Relaxed structures: P63/mmc Ti3Al(0001) on F-43m BAs(111)B

4 cells of Ti3Al(0001) on 12 of BAs(111)B, with [2-1-10] along [1-21]; the film is strained by +2.0% and +2.0% in the plane and −1.0% along its normal. The learned potential PET-MAD placed the film on the substrate, for up to three pairs of terminations. DFT then relaxed up to 6 Å on each side of the interface, with the rest of the substrate held and the rest of the film rigid, and the same atoms of each slab alone.

The interface (20 Al, 96 As, 96 B and 60 Ti atoms), relaxed in r2SCAN+rVV10:
272
Lattice="0 11.7097 0 -10.1409 -5.8548 0 0 0 44.8" pbc="T T F"
B -8.447 -4.798 6.871
B -10.07 -1.989 6.87
B -6.825 -1.984 6.872
B -5.067 1.057 6.871
B -6.69 3.866 6.87
B -3.445 3.871 6.872
B -1.687 6.912 6.871
B -3.31 9.72 6.87
B -0.064 9.726 6.872
As -8.448 -0.839 7.011
As -1.688 -0.839 7.011
As -10.026 1.893 7.011
As -6.873 1.886 7.013
As -3.265 1.893 7.011
As -0.113 1.885 7.013
As -5.068 5.016 7.011
As -6.646 7.748 7.011
As -3.493 7.74 7.013
As -5.067 -0.972 7.072
As -8.447 4.883 7.072
As -1.687 4.883 7.072
B -8.447 -0.965 9.16
B -5.067 -0.973 9.218
B -1.687 -0.965 9.16
B -10.131 1.949 9.161
B -6.765 1.949 9.161
B -3.371 1.949 9.161
B -0.004 1.949 9.161
B -8.447 4.881 9.218
B -5.067 4.89 9.16
B -1.687 4.881 9.218
B -6.751 7.804 9.161
B -3.385 7.804 9.161
As -8.448 -2.924 9.852
As -10.134 0.005 9.866
As -6.761 0.005 9.867
As -3.373 0.005 9.866
As -0.001 0.005 9.867
As -8.448 2.926 9.867
As -5.068 2.931 9.852
As -1.688 2.926 9.867
As -6.753 5.86 9.866
As -3.381 5.86 9.867
As -5.068 8.781 9.867
As -1.687 8.786 9.852
B -8.451 -2.927 11.924
B -5.07 -2.927 11.924
B -6.761 0 11.924
B -3.38 0 11.924
B 0 0 11.924
B -8.451 2.927 11.924
B -5.07 2.927 11.924
B -1.69 2.927 11.924
B -6.761 5.855 11.924
B -3.38 5.855 11.924
B 0 5.855 11.924
B -1.69 8.782 11.924
As -8.451 -4.879 12.614
As -6.761 -1.952 12.614
As -3.38 -1.952 12.614
As -8.451 0.976 12.614
As -5.07 0.976 12.614
As -1.69 0.976 12.614
As -6.761 3.903 12.614
As -3.38 3.903 12.614
As 0 3.903 12.614
As -5.07 6.831 12.614
As -1.69 6.831 12.614
As 0 9.758 12.614
B -8.451 -4.879 14.684
B -6.761 -1.952 14.684
B -3.38 -1.952 14.684
B -8.451 0.976 14.684
B -5.07 0.976 14.684
B -1.69 0.976 14.684
B -6.761 3.903 14.684
B -3.38 3.903 14.684
B 0 3.903 14.684
B -5.07 6.831 14.684
B -1.69 6.831 14.684
B 0 9.758 14.684
As -6.761 -3.903 15.374
As -8.451 -0.976 15.374
As -5.07 -0.976 15.374
As -1.69 -0.976 15.374
As -6.761 1.952 15.374
As -3.38 1.952 15.374
As 0 1.952 15.374
As -8.451 4.879 15.374
As -5.07 4.879 15.374
As -1.69 4.879 15.374
As -3.38 7.807 15.374
As 0 7.807 15.374
B -6.761 -3.903 17.444
B -8.451 -0.976 17.444
B -5.07 -0.976 17.444
B -1.69 -0.976 17.444
B -6.761 1.952 17.444
B -3.38 1.952 17.444
B 0 1.952 17.444
B -8.451 4.879 17.444
B -5.07 4.879 17.444
B -1.69 4.879 17.444
B -3.38 7.807 17.444
B 0 7.806 17.444
As -8.451 -2.927 18.134
As -5.07 -2.927 18.134
As -6.761 0 18.134
As -3.38 0 18.134
As 0 0 18.134
As -8.451 2.927 18.134
As -5.07 2.927 18.134
As -1.69 2.927 18.134
As -6.761 5.855 18.134
As -3.38 5.855 18.134
As 0 5.855 18.134
As -1.69 8.782 18.134
B -8.451 -2.927 20.204
B -5.07 -2.927 20.204
B -6.761 0 20.204
B -3.38 0 20.204
B 0 0 20.204
B -8.451 2.927 20.204
B -5.07 2.927 20.204
B -1.69 2.927 20.204
B -6.761 5.855 20.204
B -3.38 5.855 20.204
B 0 5.855 20.204
B -1.69 8.782 20.204
As -8.451 -4.879 20.894
As -6.761 -1.952 20.894
As -3.38 -1.952 20.894
As -8.451 0.976 20.894
As -5.07 0.976 20.894
As -1.69 0.976 20.894
As -6.761 3.903 20.894
As -3.38 3.903 20.894
As 0 3.903 20.894
As -5.07 6.831 20.894
As -1.69 6.831 20.894
As 0 9.758 20.894
B -8.45 0.974 22.95
B -8.454 -4.88 22.959
B -6.757 -1.952 22.953
B -3.383 -1.948 22.962
B -5.075 0.974 22.966
B -1.695 0.983 22.96
B -6.762 3.906 22.971
B -3.381 3.902 22.963
B 0 3.897 22.957
B -5.059 6.83 22.969
B -1.685 6.833 22.965
B -0.003 9.76 22.965
As -8.449 -0.98 23.624
As -1.7 -0.966 23.638
As -6.769 1.948 23.64
As -1.687 4.875 23.635
As -6.757 7.803 23.62
As -5.074 -0.977 23.67
As -10.128 1.95 23.655
As -0.005 1.946 23.666
As -3.387 1.953 23.651
As -8.457 4.884 23.652
As -5.064 4.877 23.678
As -3.365 7.818 23.662
B -8.457 -0.989 25.669
B -1.692 -0.952 25.689
B -10.105 1.948 25.726
B -6.779 1.942 25.696
B -3.399 1.951 25.715
B -8.455 4.889 25.72
B -1.681 4.887 25.688
B -6.755 7.804 25.659
B -3.36 7.831 25.742
B -5.075 -0.981 25.757
B -0.008 1.941 25.753
B -5.052 4.887 25.759
As -8.436 -2.934 26.407
As -10.126 -0.02 26.431
As -6.797 -0.018 26.445
As -1.714 2.946 26.439
As -6.762 5.879 26.436
As -1.635 8.817 26.419
As -3.395 0.016 26.488
As -5.116 2.889 26.47
As -8.422 2.955 26.474
As -3.322 5.89 26.469
As -5.088 8.761 26.457
As -0.03 11.687 26.49
Ti -4.96 4.896 28.351
B -1.162 9.405 28.365
Ti -10.115 -3.995 28.452
Ti -5.119 -1.095 28.519
Ti -9.961 1.833 28.49
Ti -7.469 -2.482 28.783
Ti -4.783 1.658 28.806
Ti -2.168 -0.073 28.884
Al -7.48 0.42 28.938
Ti -7.195 3.256 28.882
Ti -0.017 4.944 28.899
Al -7.403 6.182 28.935
Ti -5.139 7.743 28.862
Al -2.317 3.284 28.953
Ti -9.701 4.844 28.969
Ti -2.522 6.436 28.962
Al -3.014 9.135 29.207
B -9.255 -2.624 29.832
B -4.239 3.451 29.76
Ti -0.888 9.203 30.879
Ti -8.416 1.907 31.031
Ti -8.238 -4.082 31.092
Al -5.781 -2.514 31.104
Ti -8.35 -1.058 31.139
Ti -5.879 0.362 31.084
Al -0.665 0.415 31.101
Ti -3.231 1.872 31.1
Ti -5.745 6.176 31.099
Al -0.737 6.343 31.13
Ti -3.369 -0.957 31.212
Al -5.758 3.258 31.224
Ti -0.755 3.368 31.213
Ti -8.209 4.722 31.164
Ti -3.183 4.799 31.174
Ti -3.338 7.649 31.308
Ti -10.012 -4.01 33.43
Ti -7.425 -2.513 33.43
Ti -4.941 -1.083 33.43
Ti -10.017 -1.021 33.43
Al -7.462 0.412 33.43
Ti -2.354 0.415 33.43
Ti -10.012 1.844 33.43
Ti -4.946 1.907 33.43
Ti -7.425 3.342 33.43
Al -2.392 3.34 33.43
Ti -10.017 4.834 33.43
Ti -4.941 4.772 33.43
Al -7.462 6.267 33.43
Ti -2.354 6.27 33.43
Ti -4.946 7.762 33.43
Al -2.392 9.195 33.43
Al -5.772 -2.516 35.688
Al -0.702 0.412 35.688
Al -5.772 3.339 35.688
Al -0.702 6.266 35.688
Ti -8.291 -4.002 35.75
Ti -3.221 -1.074 35.75
Ti -8.293 -1.031 35.751
Ti -5.795 0.41 35.753
Ti -8.291 1.853 35.75
Ti -3.223 1.897 35.751
Ti -0.725 3.337 35.753
Ti -8.293 4.824 35.751
Ti -3.221 4.781 35.75
Ti -5.795 6.265 35.753
Ti -3.223 7.752 35.751
Ti -0.725 9.192 35.753
Ti -10.06 -4.082 37.944
Ti -7.357 -2.518 37.94
Ti -4.989 -1.154 37.944
Ti -10.058 -0.954 37.945
Ti -2.286 0.41 37.94
Ti -10.06 1.773 37.944
Ti -4.987 1.974 37.945
Ti -7.357 3.337 37.94
Ti -4.989 4.701 37.944
Ti -10.058 4.901 37.945
Ti -2.286 6.265 37.94
Ti -4.987 7.828 37.945
Al -7.467 0.409 38.048
Al -2.397 3.337 38.048
Al -7.467 6.264 38.048
Al -2.397 9.192 38.048

The strained slab of P63/mmc Ti3Al(0001) alone (20 Al and 60 Ti atoms), relaxed in r2SCAN+rVV10:
80
Lattice="0 11.7097 0 -10.1409 -5.8548 0 0 0 22.4" pbc="T T F"
Al -7.293 0.188 6.587
Al -2.222 3.116 6.587
Al -7.293 6.043 6.587
Al -2.222 8.97 6.587
Ti -9.867 -4.272 6.722
Ti -7.205 -2.743 6.726
Ti -4.797 -1.345 6.722
Ti -9.874 -1.2 6.725
Ti -2.134 0.184 6.726
Ti -9.867 1.582 6.722
Ti -4.804 1.727 6.725
Ti -7.205 3.112 6.726
Ti -4.797 4.51 6.722
Ti -9.874 4.655 6.725
Ti -2.134 6.039 6.726
Ti -4.804 7.582 6.725
Ti -8.12 -4.224 8.873
Ti -8.125 -1.254 8.871
Ti -3.05 -1.296 8.873
Ti -5.628 0.192 8.872
Ti -8.12 1.631 8.873
Ti -3.055 1.674 8.871
Ti -0.558 3.119 8.872
Ti -8.125 4.601 8.871
Ti -3.05 4.558 8.873
Ti -5.628 6.046 8.872
Ti -3.055 7.529 8.871
Ti -0.558 8.974 8.872
Al -5.6 -2.737 8.952
Al -0.53 0.191 8.952
Al -5.6 3.118 8.952
Al -0.53 6.046 8.952
Ti -9.842 -4.234 11.199
Ti -7.255 -2.737 11.199
Ti -4.772 -1.307 11.199
Ti -9.847 -1.245 11.199
Al -7.292 0.188 11.198
Ti -2.185 0.191 11.199
Ti -9.842 1.62 11.199
Ti -4.777 1.683 11.199
Ti -7.255 3.118 11.199
Al -2.222 3.116 11.198
Ti -4.772 4.548 11.199
Ti -9.847 4.61 11.199
Al -7.292 6.043 11.198
Ti -2.185 6.046 11.199
Ti -4.777 7.538 11.199
Al -2.222 8.971 11.198
Ti -8.122 -4.225 13.519
Al -5.603 -2.74 13.457
Ti -8.124 -1.255 13.52
Ti -3.051 -1.298 13.519
Ti -5.626 0.186 13.521
Al -0.532 0.188 13.457
Ti -8.122 1.629 13.519
Ti -3.053 1.673 13.52
Al -5.603 3.115 13.457
Ti -0.556 3.113 13.521
Ti -8.124 4.6 13.52
Ti -3.051 4.557 13.519
Ti -5.626 6.041 13.521
Al -0.532 6.043 13.457
Ti -3.053 7.528 13.52
Ti -0.556 8.968 13.521
Ti -9.89 -4.306 15.712
Ti -7.187 -2.742 15.709
Ti -4.82 -1.378 15.712
Ti -9.888 -1.178 15.714
Ti -2.117 0.186 15.709
Ti -9.89 1.549 15.712
Ti -4.818 1.75 15.714
Ti -7.187 3.113 15.709
Ti -4.82 4.477 15.712
Ti -9.888 4.677 15.714
Ti -2.117 6.041 15.709
Ti -4.818 7.604 15.714
Al -7.297 0.185 15.817
Al -2.227 3.113 15.817
Al -7.297 6.04 15.817
Al -2.227 8.968 15.817

The interface (20 Al, 96 As, 96 B and 60 Ti atoms), relaxed in r2SCAN+rVV10:
272
Lattice="0 11.7097 0 -10.1409 -5.8548 0 0 0 48" pbc="T T F"
As -5.043 -2.898 7.454
As -8.424 2.957 7.454
As -1.663 2.957 7.454
B -6.549 -3.782 8.943
B -9.93 2.073 8.943
B -3.169 2.073 8.943
B -5.053 -1.204 9.006
B -6.967 2.083 8.954
B -0.207 2.083 8.954
B -8.433 4.651 9.006
B -1.673 4.651 9.006
B -3.587 7.938 8.954
B -8.432 -0.959 9.237
B -1.672 -0.959 9.237
B -5.052 4.896 9.237
As -10.099 -5.822 9.466
As -8.44 -2.928 9.467
As -6.718 0.033 9.466
As -3.383 0.029 9.466
As -5.059 2.927 9.467
As -6.764 5.884 9.466
As -3.338 5.888 9.466
As -0.003 5.883 9.466
As -1.679 8.782 9.467
As -5.09 -2.916 10.1
As -8.47 2.939 10.1
As -1.709 2.939 10.1
B -10.138 -5.841 11.671
B -8.453 -2.939 11.688
B -6.758 0.014 11.671
B -3.381 0.015 11.67
B -5.073 2.916 11.688
B -6.762 5.87 11.67
B -3.377 5.869 11.671
B -0.001 5.87 11.67
B -1.692 8.77 11.688
B -8.448 2.915 12.019
B -1.687 2.915 12.019
B -5.067 8.77 12.019
As -10.119 -1.923 12.447
As -6.786 -1.936 12.442
As -3.358 -1.923 12.447
As -8.451 0.942 12.45
As -1.691 0.942 12.45
As -5.068 0.97 12.389
As -6.738 3.932 12.447
As -3.405 3.919 12.442
As -8.448 6.825 12.389
As -5.071 6.797 12.45
As -1.688 6.825 12.389
As -0.025 9.773 12.442
B -8.451 -4.879 14.504
B -6.761 -1.952 14.504
B -3.38 -1.952 14.504
B -8.451 0.976 14.504
B -5.07 0.976 14.504
B -1.69 0.976 14.504
B -6.761 3.903 14.504
B -3.38 3.903 14.504
B 0 3.903 14.504
B -5.07 6.831 14.504
B -1.69 6.831 14.504
B 0 9.758 14.504
As -6.761 -3.903 15.194
As -8.451 -0.976 15.194
As -5.07 -0.976 15.194
As -1.69 -0.976 15.194
As -6.761 1.952 15.194
As -3.38 1.952 15.194
As 0 1.952 15.194
As -8.451 4.879 15.194
As -5.07 4.879 15.194
As -1.69 4.879 15.194
As -3.38 7.807 15.194
As 0 7.807 15.194
B -6.761 -3.903 17.264
B -8.451 -0.976 17.264
B -5.07 -0.976 17.264
B -1.69 -0.976 17.264
B -6.761 1.952 17.264
B -3.38 1.952 17.264
B 0 1.952 17.264
B -8.451 4.879 17.264
B -5.07 4.879 17.264
B -1.69 4.879 17.264
B -3.38 7.807 17.264
B 0 7.806 17.264
As -8.451 -2.927 17.954
As -5.07 -2.927 17.954
As -6.761 0 17.954
As -3.38 0 17.954
As 0 0 17.954
As -8.451 2.927 17.954
As -5.07 2.927 17.954
As -1.69 2.927 17.954
As -6.761 5.855 17.954
As -3.38 5.855 17.954
As 0 5.855 17.954
As -1.69 8.782 17.954
B -8.451 -2.927 20.024
B -5.07 -2.927 20.024
B -6.761 0 20.024
B -3.38 0 20.024
B 0 0 20.024
B -8.451 2.927 20.024
B -5.07 2.927 20.024
B -1.69 2.927 20.024
B -6.761 5.855 20.024
B -3.38 5.855 20.024
B 0 5.855 20.024
B -1.69 8.782 20.024
As -8.451 -4.879 20.714
As -6.761 -1.952 20.714
As -3.38 -1.952 20.714
As -8.451 0.976 20.714
As -5.07 0.976 20.714
As -1.69 0.976 20.714
As -6.761 3.903 20.714
As -3.38 3.903 20.714
As 0 3.903 20.714
As -5.07 6.831 20.714
As -1.69 6.831 20.714
As 0 9.758 20.714
B -8.451 -4.879 22.784
B -6.761 -1.952 22.784
B -3.38 -1.952 22.784
B -8.451 0.976 22.784
B -5.07 0.976 22.784
B -1.69 0.976 22.784
B -6.761 3.903 22.784
B -3.38 3.903 22.784
B 0 3.903 22.784
B -5.07 6.831 22.784
B -1.69 6.831 22.784
B 0 9.758 22.784
As -6.761 -3.903 23.474
As -8.451 -0.976 23.474
As -5.07 -0.976 23.474
As -1.69 -0.976 23.474
As -6.761 1.952 23.474
As -3.38 1.952 23.474
As 0 1.952 23.474
As -8.451 4.879 23.474
As -5.07 4.879 23.474
As -1.69 4.879 23.474
As -3.38 7.807 23.474
As 0 7.806 23.474
B -10.137 1.95 25.432
B -3.372 1.955 25.432
B -6.758 7.803 25.432
B -10.134 -3.898 25.598
B -8.446 -0.981 25.594
B -5.074 -0.978 25.592
B -1.683 -0.972 25.595
B -6.762 1.947 25.597
B -8.453 4.886 25.587
B -5.058 4.879 25.585
B -1.677 4.877 25.593
B -3.374 7.794 25.584
As -3.381 0.054 26.233
As -8.501 2.911 26.231
As -5.021 2.903 26.228
As -6.751 5.901 26.226
As -5.105 8.744 26.225
As -1.646 8.75 26.232
As -10.136 -5.84 26.27
As -8.389 -2.957 26.266
As -6.768 -0.01 26.272
As -10.127 0.056 26.254
As -1.73 2.901 26.257
As -3.36 5.843 26.265
B -3.39 0.875 28.129
B -9.205 2.52 28.136
B -4.325 2.51 28.132
B -6.74 6.678 28.142
B -5.78 8.322 28.128
B -0.95 8.338 28.136
B -7.608 -3.398 28.166
B -10.113 0.923 28.155
B -2.479 2.47 28.163
B -6.78 -0.023 28.324
B -0.007 0.044 28.321
B -3.323 5.812 28.315
As -5.165 0.951 29.171
As -4.96 6.75 29.183
As -0.07 9.866 29.188
As -6.672 -1.892 29.275
As -1.629 0.936 29.27
As -8.352 0.98 29.274
As -3.365 3.97 29.291
As -8.481 6.774 29.277
As -1.716 6.757 29.273
Ti -2.25 8.407 31.333
Ti -4.762 -1.996 31.37
Al -9.959 -1.949 31.373
Ti -2.358 -0.526 31.404
Ti -7.448 2.35 31.414
Ti -7.343 5.534 31.365
Ti -7.536 -3.393 31.474
Ti -7.486 -0.514 31.543
Ti -9.878 0.872 31.498
Ti -2.296 2.547 31.463
Ti -4.784 3.852 31.49
Ti -9.901 -4.813 31.55
Al -4.832 0.992 31.596
Al -9.843 3.909 31.601
Ti -2.297 5.322 31.567
Al -4.826 6.844 31.611
Ti -5.666 -0.522 33.643
Ti -8.167 3.917 33.64
Ti -5.709 8.318 33.641
Ti -0.616 8.3 33.645
Ti -8.282 -1.974 33.69
Ti -3.134 0.95 33.656
Al -8.228 0.992 33.717
Ti -5.698 2.407 33.679
Ti -0.613 2.481 33.685
Al -3.162 3.885 33.731
Ti -0.58 5.333 33.693
Ti -5.675 5.383 33.669
Al -8.204 6.821 33.71
Ti -3.128 6.877 33.664
Al -3.148 9.746 33.661
Ti -0.641 11.202 33.657
Ti -9.872 -4.88 35.976
Ti -7.388 -3.451 35.976
Al -9.909 -1.955 35.976
Ti -4.801 -1.953 35.976
Ti -7.393 -0.461 35.976
Ti -2.318 -0.523 35.976
Ti -9.872 0.974 35.976
Al -4.838 0.972 35.976
Ti -7.388 2.404 35.976
Ti -2.323 2.466 35.976
Al -9.909 3.899 35.976
Ti -4.801 3.902 35.976
Ti -2.318 5.331 35.976
Ti -7.393 5.394 35.976
Al -4.838 6.827 35.976
Ti -2.323 8.321 35.976
Al -8.219 0.971 38.234
Al -3.148 3.899 38.234
Al -8.219 6.826 38.234
Al -3.148 9.754 38.234
Ti -8.242 -1.958 38.299
Ti -5.669 -0.471 38.297
Ti -3.172 0.97 38.299
Ti -5.668 2.413 38.296
Ti -0.599 2.456 38.297
Ti -8.242 3.897 38.299
Ti -0.597 5.34 38.296
Ti -5.669 5.384 38.297
Ti -3.172 6.824 38.299
Ti -5.668 8.268 38.296
Ti -0.599 8.311 38.297
Ti -0.597 11.195 38.296
Ti -9.804 -4.886 40.486
Ti -7.436 -3.522 40.49
Ti -4.733 -1.958 40.486
Ti -2.365 -0.595 40.49
Ti -7.434 -0.394 40.491
Ti -9.804 0.969 40.486
Ti -7.436 2.333 40.49
Ti -2.364 2.533 40.491
Ti -4.733 3.897 40.486
Ti -2.365 5.26 40.49
Ti -7.434 5.461 40.491
Ti -2.364 8.388 40.491
Al -9.914 -1.958 40.594
Al -4.843 0.969 40.594
Al -9.914 3.896 40.594
Al -4.843 6.824 40.594
